Relaxed surfaces of CdIn2O2Br4 (P21/c)

Miller indices refer to the conventional cell with roughly a = 15.3 Å, b = 4.0 Å, c = 7.2 Å, beta = 92.2°. A slab's termination, or an adsorbate's site, needn't be the most stable one. Unless it was free, the lattice is the bulk crystal's, which may come from another functional.

A (100) slab (8 Br, 2 Cd, 4 In and 4 O atoms), relaxed in r2SCAN+rVV10 with the first 4 atoms held:
18
Lattice="4.0296 0 0 0 7.1858 0 0 0 26.5039" pbc="T T F"
In 1.012 0.486 11.158
In 1.003 4.079 11.158
Br 0.852 2.281 13.116
Br 1.163 5.874 13.116
Br 2.985 0.485 7.187
Br 3.059 4.078 7.187
In 3.026 2.282 9.147
In 3.018 5.875 9.147
O 1.012 2.282 9.822
O 1.003 5.875 9.822
O 3.026 0.485 10.484
O 3.018 4.078 10.484
Br 2.047 0.576 16.297
Br 3.998 4.168 16.297
Cd 2.004 2.97 17.809
Cd 0.01 6.563 17.809
Br 0.007 1.775 19.329
Br 2.008 5.368 19.329

A (502) slab (40 Br, 10 Cd, 20 In and 20 O atoms), relaxed in r2SCAN+rVV10 with the first 18 atoms held:
90
Lattice="4.0296 0 0 0 47.8163 0 0 0 24.6797" pbc="T T F"
Br 3.178 10.872 11.786
Br 2.867 34.78 11.786
Br 3.996 20.748 11.943
Br 2.049 44.657 11.943
O 3.027 6.003 12.019
O 3.017 29.911 12.019
In 3.027 8.238 12.142
In 3.017 32.146 12.142
Cd 2.015 18.858 12.34
Cd 0 42.766 12.34
In 1.012 5.571 12.538
In 1.003 29.479 12.538
O 1.013 7.806 12.661
Br 0.034 16.968 12.737
O 1.002 31.714 12.661
Br 1.981 40.876 12.737
Br 1.163 2.937 12.893
Br 0.852 26.845 12.893
Br 3.034 5.206 7.042
Br 3.01 29.114 7.042
O 3.032 0.7 7.162
Br 0.99 21.581 7.198
O 3.013 24.608 7.162
Br 1.025 45.489 7.198
Br 4.017 15.282 7.495
Br 2.028 39.19 7.495
In 3.032 2.703 7.647
In 3.012 26.612 7.647
In 1.017 0.095 7.659
In 0.998 24.003 7.659
Br 0.075 11.644 8.017
Br 1.94 35.552 8.017
O 1.018 2.353 8.069
O 0.997 26.261 8.069
Cd 2.068 13.394 8.206
Cd 3.976 37.302 8.206
Br 2.977 8.052 9.447
Br 3.068 31.96 9.447
Br 2.019 18.115 9.631
Br 4.025 42.024 9.631
O 3.031 3.242 9.787
In 3.024 5.446 9.847
O 3.014 27.15 9.787
In 3.02 29.354 9.847
Cd 4.025 16.258 10.071
Cd 2.02 40.166 10.071
In 1.014 2.745 10.265
O 1.009 5.035 10.349
In 1.001 26.653 10.265
O 1.006 28.943 10.349
Br 0.986 0.111 10.383
Br 1.029 24.019 10.383
Br 1.992 14.358 10.712
Br 0.023 38.266 10.712
Br 2.038 23.358 13.968
Br 4.007 47.267 13.968
O 3.023 8.774 14.33
Br 3.001 13.697 14.297
O 3.021 32.682 14.33
Br 3.043 37.605 14.297
In 3.029 11.063 14.415
In 3.015 34.971 14.415
Cd 0.005 21.458 14.609
Cd 2.01 45.367 14.609
In 1.01 8.362 14.833
In 1.005 32.27 14.833
O 1.016 10.567 14.893
O 0.999 34.475 14.893
Br 2.011 19.601 15.049
Br 0.004 43.509 15.049
Br 0.962 5.757 15.232
Br 1.053 29.665 15.232
Cd 0.054 0.415 16.473
Cd 1.961 24.323 16.473
O 3.033 11.456 16.611
O 3.012 35.364 16.611
Br 2.089 2.165 16.663
Br 3.955 26.073 16.663
In 1.018 11.105 17.033
In 3.032 13.713 17.02
In 0.997 35.013 17.033
In 3.013 37.621 17.02
Br 0.013 22.434 17.185
Br 2.002 46.343 17.185
O 1.017 13.108 17.518
Br 3.04 16.136 17.482
O 0.998 37.016 17.518
Br 3.005 40.044 17.482
Br 1.02 8.603 17.638
Br 0.995 32.511 17.638

A (301) slab (24 Br, 6 Cd, 12 In and 12 O atoms), relaxed in r2SCAN+rVV10 with the first 20 atoms held:
54
Lattice="4.0296 0 0 0 26.7687 0 0 0 27.1193" pbc="T T F"
Br 2.049 3.209 11.295
Br 1.163 9.364 11.719
Cd 0 1.36 11.853
Br 2.867 20.124 11.987
Br 1.981 26.279 12.411
O 3.017 15.293 12.637
In 3.017 17.53 12.568
O 1.002 17.144 13.122
In 1.003 14.907 13.191
Br 3.996 6.158 13.348
Br 0.852 12.313 13.771
Cd 2.015 4.309 13.906
Br 3.178 23.072 14.04
Br 0.034 2.459 14.463
In 3.027 20.479 14.62
O 3.027 18.242 14.689
In 1.012 17.856 15.244
O 1.013 20.093 15.175
Br 2.049 9.106 15.401
Br 1.163 15.262 15.824
Br 2.05 24.164 7.296
Br 3.026 13.987 7.746
Br 1.965 20.575 8.101
Cd 3.999 22.33 8.135
O 3.038 9.498 8.443
In 3.032 11.556 8.619
Br 0.989 6.5 8.895
In 1.025 8.964 9.021
O 1.017 11.258 9.077
Br 0.009 0.364 9.215
Cd 2.038 25.327 9.807
Br 3.072 17.111 9.888
In 3.031 14.556 10.514
Br 0.049 23.487 10.562
O 3.032 12.362 10.665
O 1.017 14.2 11.051
In 1.019 11.928 11.194
Cd 0.009 7.174 15.956
Br 2.95 26.114 16.245
Br 2.011 5.344 16.518
In 3.022 23.505 16.627
O 3.019 21.212 16.752
O 1.008 23.051 17.148
In 1.006 20.852 17.285
Cd 2.034 10.028 17.929
Br 0.968 18.291 17.914
Br 0.019 11.788 18.034
Br 0.022 8.144 18.581
O 3.025 24.103 18.772
In 3.021 26.392 18.957
Br 3.043 2.077 19.194
In 1.009 23.793 19.225
O 1.007 25.834 19.508
Br 1.012 21.354 20.057

A (201) slab (24 Br, 6 Cd, 12 In and 12 O atoms), relaxed in r2SCAN+rVV10 with the first 18 atoms held:
54
Lattice="4.0296 0 0 0 21.271 0 0 0 29.1946" pbc="T T F"
O 3.027 5.381 12.356
In 3.027 7.59 12.72
Br 3.178 10.247 12.652
In 1.012 4.896 12.826
Br 1.163 2.239 12.895
O 1.013 7.105 13.19
Br 3.996 20.049 13.874
Cd 2.015 18.127 14.065
Br 0.034 16.205 14.255
O 3.017 7.879 14.94
Br 2.867 12.744 15.235
In 3.017 10.087 15.303
In 1.003 7.393 15.409
Br 0.852 4.736 15.478
O 1.002 9.602 15.773
Br 2.049 1.275 16.457
Cd 0 20.624 16.648
Br 1.981 18.702 16.838
Br 1.033 18.871 6.719
O 3.017 0.616 6.98
Br 3.026 5.114 7.321
In 1 21.238 7.415
In 3.02 2.563 7.662
O 1.006 2.167 8.045
Br 4.013 15.209 8.804
Br 0.03 11.524 8.881
Cd 2.034 13.248 9.234
O 3.019 2.879 9.843
Br 2.976 7.697 10.019
In 3.018 5.065 10.138
Br 0.895 20.977 10.127
In 1.003 2.337 10.269
O 1.002 4.601 10.592
Br 2.044 17.677 11.301
Cd 0.006 15.781 11.495
Br 1.986 13.841 11.873
O 3.025 10.381 17.537
In 3.022 12.651 17.858
In 1.009 9.922 17.993
Br 3.096 15.289 17.998
Br 1.065 7.285 18.11
O 1.006 12.108 18.283
Br 3.988 3.618 18.822
Cd 1.999 1.663 19.219
Br 4.028 21.047 19.423
O 3.017 12.817 20.079
In 1.003 12.417 20.466
In 3.022 15.018 20.708
Br 0.999 9.865 20.807
O 1.006 14.367 21.143
Cd 0.014 4.283 21.429
Br 2.997 17.382 21.418
Br 2.043 6 21.798
Br 1.988 2.322 21.899
